Relaxed structures from a DFT study of the Ti adatom on Si-terminated C49 TiSi2(021)

They can include metastable forms and reference structures, such as a clean host or a free molecule. Learned potentials proposed many of the starting structures, and made any amorphous part.

A slab (Si60Ti31), relaxed in r2SCAN with the first 35 atoms held:
91
Lattice="8.8173 7.6398 0 -8.8173 7.6398 0 0 0 24" pbc="T T F"
Si -1.763 3.046 6.5
Si 1.764 3.046 6.5
Si -3.527 10.686 6.5
Si 0 10.686 6.5
Si 3.527 10.686 6.5
Si -7.054 7.56 6.866
Si -3.527 7.56 6.866
Si 0 7.56 6.866
Si 3.527 7.56 6.866
Si 7.054 7.56 6.866
Ti -3.527 4.977 7.518
Ti 0 4.977 7.518
Ti 3.527 4.976 7.518
Ti -1.763 12.616 7.518
Ti 1.763 12.616 7.518
Ti 0 1.678 7.794
Ti -5.29 9.318 7.794
Ti -1.763 9.318 7.794
Ti 1.763 9.318 7.794
Ti 5.29 9.318 7.794
Si -5.29 6.735 8.446
Si -1.764 6.735 8.446
Si 1.764 6.735 8.446
Si 5.29 6.735 8.446
Si 0 14.375 8.446
Si -1.763 3.609 8.812
Si 1.763 3.609 8.812
Si -3.527 11.248 8.812
Si 0 11.248 8.812
Si 3.527 11.248 8.812
Si -7.054 9.022 9.653
Si -3.527 9.022 9.653
Si 0 9.022 9.653
Si 3.527 9.022 9.653
Si 7.054 9.022 9.653
Si -3.528 5.9 10.039
Si 0.007 5.897 10.041
Si 3.533 5.885 10.041
Si -1.757 13.527 10.042
Si 1.743 13.53 10.061
Ti -3.523 3.33 10.668
Ti -0.004 3.331 10.672
Ti 3.525 3.309 10.656
Ti -1.762 10.955 10.672
Ti 1.762 10.967 10.667
Ti -0.007 0.026 10.987
Ti -5.295 7.666 10.977
Ti -1.758 7.671 10.982
Ti 1.773 7.663 10.979
Ti 5.295 7.667 10.982
Si -5.296 5.085 11.629
Si -1.76 5.096 11.631
Si 1.778 5.07 11.648
Si 5.313 5.084 11.627
Si -0.04 12.706 11.672
Si -1.76 2.007 11.999
Si 1.709 1.988 11.967
Si 0.023 9.644 11.987
Si -3.505 9.654 12.001
Si 3.528 9.664 11.997
Si 0.023 7.414 12.816
Si 3.527 7.448 12.817
Si 7.06 7.43 12.826
Si -7.077 7.416 12.864
Si -3.513 7.428 12.851
Si 3.601 4.185 13.228
Si -3.519 4.222 13.28
Si -0.009 4.22 13.284
Si 1.751 11.856 13.294
Si -1.938 11.764 13.481
Ti -5.348 9.191 13.67
Ti -1.702 9.193 13.792
Ti 1.765 9.252 13.836
Ti 5.296 9.269 13.823
Ti -0.002 1.618 13.862
Ti 5.275 6.077 14.047
Ti -5.265 6.032 14.073
Ti -1.776 6.043 14.11
Ti 1.809 6.028 14.092
Ti -0.023 13.645 14.13
Si -1.775 3.517 14.81
Si 1.814 3.533 14.798
Si -0.03 11.101 14.796
Si 3.532 11.161 14.796
Si 0.025 7.642 15.111
Si 3.544 7.706 15.119
Si 7.051 7.689 15.121
Si -7.02 7.612 15.225
Si -3.566 7.914 15.165
Ti -3.96 10.676 15.21
Si -6.158 9.548 16.223

A slab (Si60Ti31), relaxed in r2SCAN with the first 35 atoms held:
91
Lattice="8.8173 7.6398 0 -8.8173 7.6398 0 0 0 24" pbc="T T F"
Si -1.763 3.046 6.5
Si 1.764 3.046 6.5
Si -3.527 10.686 6.5
Si 0 10.686 6.5
Si 3.527 10.686 6.5
Si -7.054 7.56 6.866
Si -3.527 7.56 6.866
Si 0 7.56 6.866
Si 3.527 7.56 6.866
Si 7.054 7.56 6.866
Ti -3.527 4.977 7.518
Ti 0 4.977 7.518
Ti 3.527 4.976 7.518
Ti -1.763 12.616 7.518
Ti 1.763 12.616 7.518
Ti 0 1.678 7.794
Ti -5.29 9.318 7.794
Ti -1.763 9.318 7.794
Ti 1.763 9.318 7.794
Ti 5.29 9.318 7.794
Si -5.29 6.735 8.446
Si -1.764 6.735 8.446
Si 1.764 6.735 8.446
Si 5.29 6.735 8.446
Si 0 14.375 8.446
Si -1.763 3.609 8.812
Si 1.763 3.609 8.812
Si -3.527 11.248 8.812
Si 0 11.248 8.812
Si 3.527 11.248 8.812
Si -7.054 9.022 9.653
Si -3.527 9.022 9.653
Si 0 9.022 9.653
Si 3.527 9.022 9.653
Si 7.054 9.022 9.653
Si -3.53 5.897 10.05
Si 0.006 5.893 10.035
Si 3.53 5.885 10.04
Si -1.762 13.528 10.041
Si 1.751 13.531 10.065
Ti -0.013 3.323 10.643
Ti -3.535 3.332 10.676
Ti 3.521 3.308 10.66
Ti -1.748 10.962 10.664
Ti 1.772 10.97 10.682
Ti 0.001 0.035 10.988
Ti -5.299 7.68 10.978
Ti -1.76 7.669 10.979
Ti 1.773 7.653 10.979
Ti 5.291 7.667 10.971
Si -1.746 5.079 11.64
Si 5.277 5.063 11.638
Si 1.784 5.043 11.651
Si -5.297 5.097 11.658
Si -0.024 12.714 11.672
Si -1.782 2.002 11.987
Si 1.705 2.017 11.989
Si 0.045 9.645 11.98
Si 3.525 9.635 12.014
Si -3.48 9.659 11.98
Si 0.011 7.423 12.81
Si 3.528 7.414 12.833
Si 7.058 7.414 12.803
Si -7.058 7.431 12.872
Si -3.515 7.429 12.858
Si 0.009 4.19 13.225
Si -3.521 4.222 13.298
Si 3.573 4.158 13.307
Si 1.755 11.851 13.334
Si -1.871 11.785 13.365
Ti -5.286 9.225 13.645
Ti -0.075 1.597 13.825
Ti -1.68 9.218 13.767
Ti 5.288 9.244 13.845
Ti 1.771 9.231 13.883
Ti 5.342 6.061 14.022
Ti -1.765 6.037 14.087
Ti 1.707 6.02 14.057
Ti -5.273 6.073 14.13
Ti -0.011 13.658 14.135
Si -1.726 3.511 14.789
Si -0.074 11.117 14.827
Si 3.547 11.189 14.837
Si 0.007 7.656 15.116
Si 7.043 7.688 15.101
Si 3.549 7.611 15.181
Si -7.084 7.815 15.214
Si -3.38 7.925 15.201
Ti -3.641 10.745 15.241
Si 3.507 5.113 15.604
Si -5.276 8.937 16.217

A slab (Si60Ti31), relaxed in r2SCAN with the first 35 atoms held:
91
Lattice="8.8173 7.6398 0 -8.8173 7.6398 0 0 0 24" pbc="T T F"
Si -1.763 3.046 6.5
Si 1.764 3.046 6.5
Si -3.527 10.686 6.5
Si 0 10.686 6.5
Si 3.527 10.686 6.5
Si -7.054 7.56 6.866
Si -3.527 7.56 6.866
Si 0 7.56 6.866
Si 3.527 7.56 6.866
Si 7.054 7.56 6.866
Ti -3.527 4.977 7.518
Ti 0 4.977 7.518
Ti 3.527 4.976 7.518
Ti -1.763 12.616 7.518
Ti 1.763 12.616 7.518
Ti 0 1.678 7.794
Ti -5.29 9.318 7.794
Ti -1.763 9.318 7.794
Ti 1.763 9.318 7.794
Ti 5.29 9.318 7.794
Si -5.29 6.735 8.446
Si -1.764 6.735 8.446
Si 1.764 6.735 8.446
Si 5.29 6.735 8.446
Si 0 14.375 8.446
Si -1.763 3.609 8.812
Si 1.763 3.609 8.812
Si -3.527 11.248 8.812
Si 0 11.248 8.812
Si 3.527 11.248 8.812
Si -7.054 9.022 9.653
Si -3.527 9.022 9.653
Si 0 9.022 9.653
Si 3.527 9.022 9.653
Si 7.054 9.022 9.653
Si -3.527 5.9 10.025
Si 0.009 5.901 10.035
Si 1.755 13.541 10.035
Si 3.526 5.891 10.051
Si -1.763 13.531 10.051
Ti -3.527 3.295 10.637
Ti -0.009 3.325 10.673
Ti 3.516 3.33 10.671
Ti -1.753 10.97 10.671
Ti 1.773 10.965 10.673
Ti 0.004 0.028 11
Ti -5.284 7.673 10.98
Ti -1.77 7.673 10.98
Ti 1.76 7.668 11
Ti 5.29 7.657 11.001
Si -5.297 5.095 11.582
Si -1.757 5.095 11.582
Si 1.755 5.087 11.648
Si 0.008 12.727 11.648
Si 5.29 5.075 11.655
Si -1.758 1.963 11.99
Si 1.742 2.008 11.991
Si 0.021 9.648 11.991
Si 3.521 9.603 11.99
Si -3.527 9.66 11.966
Si -7.033 7.444 12.849
Si -0.021 7.444 12.849
Si 3.516 7.397 12.845
Si 7.065 7.397 12.845
Si -3.527 7.52 12.932
Si -3.527 4.189 13.122
Si -0.024 4.215 13.31
Si 3.514 4.213 13.323
Si -1.75 11.853 13.323
Si 1.787 11.854 13.311
Ti 5.29 9.222 13.818
Ti -5.309 9.281 13.757
Ti -1.744 9.281 13.757
Ti 0.009 1.612 13.886
Ti 1.755 9.252 13.886
Ti -5.25 6.004 14.018
Ti -1.804 6.004 14.018
Ti 1.711 6.045 14.131
Ti 5.29 6.004 14.138
Ti 0.053 13.685 14.131
Si -1.906 3.451 14.762
Si 1.729 3.505 14.82
Si -3.527 11.018 14.811
Si 0.034 11.145 14.82
Si 3.67 11.091 14.761
Si 3.519 7.658 15.138
Si 7.062 7.658 15.138
Si -6.86 7.695 15.165
Si -0.195 7.695 15.165
Ti -3.526 7.685 15.45
Si -3.526 5.135 15.779
